Relaxed surfaces of ThLa2YN4 (Imma)

Miller indices refer to the conventional cell with roughly a = 7.3 Å, b = 7.3 Å, c = 10.3 Å. A slab's termination, or an adsorbate's site, needn't be the most stable one. Unless it was free, the lattice is the bulk crystal's, which may come from another functional.

A (110) slab (8 La, 16 N, 4 Th and 4 Y atoms), relaxed in r2SCAN:
32
Lattice="7.3036 0 0 0.0266 7.3035 0 0 0 23.544" pbc="T T F"
La 1.809 1.846 7.92
La 1.848 5.49 7.949
Th 5.53 5.496 7.917
N 7.195 0.008 8.034
N 3.839 7.28 8.017
Y 5.516 1.836 8.107
N 3.77 3.689 8.095
N 7.254 3.667 8.054
N 5.524 5.386 10.246
N 1.83 1.959 10.404
N 5.502 1.956 10.374
Y 0.034 3.668 10.438
N 1.844 5.381 10.427
La 0.008 0.004 10.501
La 3.657 0.008 10.491
Th 3.672 3.669 10.47
La 5.508 5.484 13.043
Th 1.83 1.834 13.074
La 5.491 1.835 13.053
N 0.124 3.668 13.117
N 3.547 3.669 13.14
Y 1.844 5.472 13.106
N 3.562 7.3 13.17
N 0.133 7.292 13.298
N 1.809 1.735 15.449
Y 3.683 7.286 15.437
N 5.522 1.679 15.527
N 1.846 5.554 15.49
N 5.504 5.6 15.51
La 0.015 3.664 15.595
La 3.659 3.69 15.624
Th 7.326 7.286 15.627

A (110) slab with La2N2ThY beyond the crystal's formula (20 La, 38 N, 10 Th and 10 Y atoms), relaxed in r2SCAN:
78
Lattice="7.3036 0 0 -0.0531 14.6071 0 0 0 26.1309" pbc="T T F"
Th 3.605 3.533 7.887
La 0.043 3.561 7.913
La 0.085 7.393 7.899
La 7.194 14.555 7.945
N 5.321 1.805 8.013
N 1.928 1.929 8.007
N 1.925 9.054 8.035
N 5.32 9.176 8.029
Th 3.644 10.976 7.951
La 7.237 10.973 7.979
N 1.907 5.405 8.064
Y 3.613 7.407 8.071
N 1.898 12.768 8.096
N 5.337 12.783 8.067
Y 3.634 14.554 8.127
N 3.676 3.737 10.202
N 3.665 7.182 10.338
N 3.631 11.05 10.278
N -0.009 3.734 10.355
N -0.016 7.185 10.391
N -0.038 11.04 10.415
N 3.607 14.494 10.388
N 7.242 14.496 10.413
La 1.825 1.811 10.545
La 5.466 1.834 10.52
Th 1.832 5.466 10.456
La 5.45 9.112 10.522
Th 1.78 12.769 10.505
Y 5.441 12.768 10.506
Y 5.497 5.471 10.559
La 1.808 9.132 10.56
N 5.582 5.457 12.895
N 1.664 5.46 12.963
N 1.638 12.759 12.989
N 5.554 12.77 12.95
Th 0 0 13.065
La 3.652 0 13.065
N 5.613 1.848 13.142
Y -0.002 3.651 13.061
La 3.631 3.654 13.057
Th -0.027 7.304 13.065
La 3.625 7.304 13.065
La 3.62 10.953 13.074
Y 7.253 10.956 13.07
N 1.696 1.837 13.181
N 5.586 9.147 13.168
N 1.669 9.15 13.236
Y 1.809 1.839 15.625
Th 5.47 1.838 15.626
La 1.801 5.496 15.609
La 5.442 5.475 15.571
Y 1.753 9.137 15.572
La 1.784 12.773 15.611
La 5.425 12.796 15.586
N 0.009 0.111 15.718
N 3.644 0.113 15.743
N 7.289 3.567 15.715
N 7.266 7.422 15.74
Th 5.419 9.141 15.675
N 3.585 7.425 15.793
N 7.26 10.873 15.775
N 3.62 3.557 15.853
N 3.575 10.87 15.929
Y 3.616 0.053 18.003
N 5.353 1.839 18.034
N 1.914 1.824 18.064
N 1.931 5.432 18.102
N 5.325 5.553 18.096
Y 3.637 7.2 18.06
N 5.343 9.202 18.066
N 5.323 12.678 18.124
N 1.929 12.802 18.118
La 0.056 0.052 18.186
La 0.014 3.635 18.152
Th 3.606 3.631 18.18
La 7.166 7.215 18.232
La 7.207 11.047 18.218
Th 3.645 11.074 18.244

A (110) slab with La2ThY beyond the crystal's formula (20 La, 36 N, 10 Th and 10 Y atoms), relaxed in r2SCAN:
76
Lattice="7.3036 0 0 0.0531 14.6071 0 0 0 26.1309" pbc="T T F"
Th 3.67 3.45 7.928
La 3.71 7.51 7.936
La 0.03 7.59 7.866
N 5.47 2.03 8.049
N 5.528 9.249 8.008
Th 3.702 11.042 7.966
N 5.526 12.676 8.049
La 0.065 14.523 7.995
La 3.705 14.538 8.025
N 1.865 1.973 8.102
Y 0.032 3.461 8.083
N 1.871 9.228 8.054
N 1.884 12.705 8.084
Y 0.056 11.06 8.152
N 3.564 3.647 10.203
N 0.135 3.667 10.319
N 3.605 10.998 10.273
N 3.557 0.013 10.441
N 0.154 7.327 10.393
N 3.588 7.329 10.367
N 0.158 10.996 10.4
N 0.178 14.605 10.446
Y 1.852 5.517 10.54
La 5.512 5.495 10.494
Th 1.869 9.154 10.521
Y 1.882 12.805 10.535
Th 1.838 1.824 10.574
La 5.494 1.83 10.599
La 5.525 9.157 10.557
La 5.527 12.797 10.576
N 1.866 5.606 12.871
N 5.468 5.62 13.045
Y 3.685 7.307 13.013
Th 7.323 7.307 13.018
N 1.885 8.995 12.969
N 1.889 12.897 12.956
N 1.862 1.684 13.086
La 0.013 3.652 13.065
La 3.665 3.652 13.065
La 0.04 10.955 13.065
La 3.692 10.955 13.065
Th 0.06 14.604 13.112
Y 3.698 14.604 13.117
N 5.494 9.013 13.175
N 5.499 12.915 13.162
N 5.465 1.698 13.26
La 1.836 5.474 15.531
La 1.818 1.808 15.636
Y 5.478 1.787 15.591
Th 5.492 5.479 15.556
La 1.856 9.114 15.554
Y 5.502 9.106 15.596
La 1.859 12.754 15.573
Th 5.514 12.756 15.61
N 3.773 7.29 15.689
N 7.205 7.305 15.685
N 7.225 10.915 15.73
N 7.229 14.583 15.738
N 7.195 3.637 15.812
N 3.795 14.581 15.763
N 3.766 3.657 15.928
N 3.778 10.913 15.858
Y 7.298 3.843 18.048
N 5.466 5.331 18.029
N 5.5 9.206 18.047
Y 7.327 10.851 17.979
N 1.86 5.274 18.081
La 3.678 7.372 18.106
La 7.318 7.387 18.136
N 1.857 9.235 18.082
N 1.856 12.662 18.123
N 5.512 12.682 18.077
Th 3.661 3.853 18.203
Th 3.681 10.868 18.165
La 3.673 14.401 18.195
La 7.353 14.321 18.264

A (110) slab with La4 beyond the crystal's formula (20 La, 32 N, 8 Th and 8 Y atoms), relaxed in r2SCAN:
68
Lattice="7.3036 0 0 0.0531 14.6071 0 0 0 26.1309" pbc="T T F"
La 7.317 7.534 7.94
La 0.066 14.277 7.913
La 3.707 7.391 8.023
N 5.521 9.175 8.038
Th 3.698 10.908 7.998
N 5.533 12.651 8.011
La 3.696 14.363 7.961
N 1.874 9.179 8.115
N 1.873 12.667 8.07
Y 0.055 10.926 8.183
N 0.114 -0.001 10.342
N 3.572 0.024 10.316
N 3.607 10.951 10.284
Th 1.842 1.966 10.431
N 3.579 7.233 10.404
N 0.156 7.264 10.448
N 0.154 10.948 10.417
La 5.48 1.909 10.468
La 5.517 5.383 10.485
Y 1.878 12.789 10.519
N 0.181 3.663 10.603
N 3.516 3.656 10.587
Th 1.864 9.089 10.577
La 5.521 9.072 10.605
La 5.529 12.768 10.562
Y 1.862 5.454 10.67
N 1.845 1.689 12.873
N 1.904 12.923 12.907
Th 0.018 0.006 12.998
Y 3.638 0.015 12.991
N 1.892 8.979 13.018
N 5.471 1.687 13.055
La 0.013 3.652 13.065
La 3.665 3.652 13.065
N 1.859 5.617 13.076
Y 3.692 7.289 13.14
Th 7.312 7.298 13.133
La 0.04 10.955 13.065
La 3.692 10.955 13.065
N 5.492 12.932 13.113
N 5.48 8.987 13.223
N 5.485 5.614 13.258
Y 5.468 1.85 15.461
N 3.814 3.647 15.544
N 7.15 3.641 15.528
La 1.863 12.838 15.526
La 1.813 1.921 15.646
La 1.854 9.142 15.569
Y 5.505 9.122 15.612
Th 5.519 12.822 15.554
N 7.175 0.039 15.682
N 3.751 0.071 15.727
Th 5.488 5.338 15.7
La 1.85 5.394 15.662
N 7.229 10.963 15.714
N 3.758 7.28 15.814
N 7.217 7.304 15.789
N 3.777 10.96 15.847
Y 7.328 10.985 17.948
N 5.509 12.732 18.016
N 5.51 9.243 18.061
N 1.851 9.26 18.12
Th 3.685 11.002 18.133
N 1.863 12.735 18.093
La 3.676 14.52 18.108
La 3.687 7.548 18.17
La 7.317 7.634 18.218
La 0.066 14.377 18.191
